Relaxed point defects in LuScB2O6 (R-3)

Each is one defect in a periodic cell, named by the atoms that it adds and removes. Nearby atoms may have rearranged, and its site needn't be the most stable one. Unless it was free, the lattice is the bulk crystal's, which may come from another functional.

One O vacancy (B26Lu13O77Sc13), relaxed in r2SCAN:
129
Lattice="-7.2575 6.9835 -5.2404 -9.6767 -2.7934 5.2404 2.4192 9.777 5.2404" pbc="T T T"
Sc -9.682 5.603 -2.62
Sc -4.882 5.617 -2.606
Sc -7.245 9.718 -2.618
B -4.855 2.806 -1.36
O -10.737 6.946 -1.354
B -12.114 6.992 -1.364
O -5.959 7.006 -1.372
B -7.343 7.164 -1.365
B -4.851 11.17 -1.36
O -3.478 2.75 -1.344
O -10.315 4.029 -1.34
O -5.501 4.026 -1.342
O -12.841 5.821 -1.345
O -3.193 5.834 -1.328
O -8.055 5.962 -1.322
O -5.586 10.002 -1.343
O -8.294 11.039 -1.326
O -5.492 12.388 -1.347
Lu -12.103 4.188 0.003
Lu -2.432 4.194 0.01
Lu -7.286 4.254 -0.012
Lu -9.606 8.328 -0.021
Lu -4.856 8.37 0.005
Lu -7.275 12.556 0.001
O -1.798 0.181 1.33
O -3.808 1.463 1.343
O -6.544 2.59 1.33
B -14.514 5.59 1.349
O -15.891 5.651 1.304
O -13.778 6.753 1.348
O -11.416 8.548 1.318
B -12.073 9.76 1.348
O -8.645 9.827 1.349
O -4.214 12.746 1.35
B -7.27 1.419 1.355
B -2.433 1.402 1.362
O -8.649 1.459 1.351
O -11.38 2.563 1.365
O -1.689 2.561 1.369
O -13.883 4.368 1.351
O -9.051 4.364 1.36
O -4.205 4.369 1.364
O -11.068 5.635 1.363
B -9.694 5.58 1.391
O -6.221 5.65 1.359
B -4.845 5.587 1.378
O -1.379 5.63 1.37
O -8.957 6.743 1.396
O -4.108 6.751 1.363
O -1.793 8.549 1.36
O -6.63 8.557 1.368
B -7.269 9.777 1.376
O -3.81 9.828 1.357
B -2.434 9.769 1.372
O -11.357 10.938 1.35
O -6.533 10.941 1.361
O -9.043 12.755 1.36
O -6.234 14.018 1.351
B -4.858 13.963 1.365
O -4.126 15.131 1.356
Sc -9.69 2.791 2.627
Sc -4.859 2.789 2.62
Sc -12.098 6.997 2.619
Sc -7.263 6.984 2.643
Sc -2.428 6.97 2.632
Sc -9.682 11.171 2.623
Sc -4.847 11.175 2.628
O -10.428 -1.164 3.893
O -8.315 -0.052 3.883
B -9.691 0 3.878
O -10.332 1.22 3.901
O -5.511 1.22 3.881
O -8.002 3.026 3.894
O -3.155 2.977 3.892
O -10.742 4.127 3.902
O -5.889 4.138 3.895
B -2.415 4.138 3.886
B -12.118 4.197 3.884
B -7.266 4.19 3.882
O -12.749 5.421 3.891
O -7.91 5.408 3.903
O -3.039 5.369 3.902
O -10.421 7.214 3.905
O -5.577 7.211 3.902
O -0.743 7.205 3.893
O -13.151 8.326 3.894
O -8.309 8.329 3.901
O -3.468 8.319 3.9
O 1.37 8.315 3.879
B -9.686 8.379 3.885
B -4.845 8.378 3.887
B -0.007 8.371 3.872
O -10.329 9.598 3.894
O -5.487 9.597 3.902
O -0.649 9.59 3.888
O -12.839 11.408 3.897
O -7.994 11.419 3.895
O -3.164 11.414 3.888
O -10.725 12.514 3.892
O -5.881 12.537 3.891
B -12.101 12.572 3.876
B -7.258 12.585 3.88
O -12.741 13.792 3.886
Lu -7.275 1.396 5.244
Lu -4.832 5.58 5.247
Lu -2.428 9.783 5.24
Lu 2.407 9.767 5.228
Lu -9.69 5.576 5.252
Lu -12.104 9.779 5.251
Lu -7.273 9.784 5.251
O -9.045 1.55 6.613
B -9.68 2.773 6.622
O -6.195 2.823 6.591
O -8.938 3.935 6.591
O -6.622 5.759 6.589
O -8.643 7.033 6.596
B -7.265 6.979 6.607
O -3.804 7.043 6.593
B -2.427 6.991 6.613
O -11.373 8.14 6.595
O -6.533 8.147 6.593
O -1.696 8.158 6.596
O -9.062 9.958 6.595
O -4.206 9.976 6.588
O -11.079 11.238 6.61
B -9.703 11.179 6.62
Sc -7.251 4.176 7.857
Sc -9.693 8.38 7.864
Sc -4.846 8.392 7.858
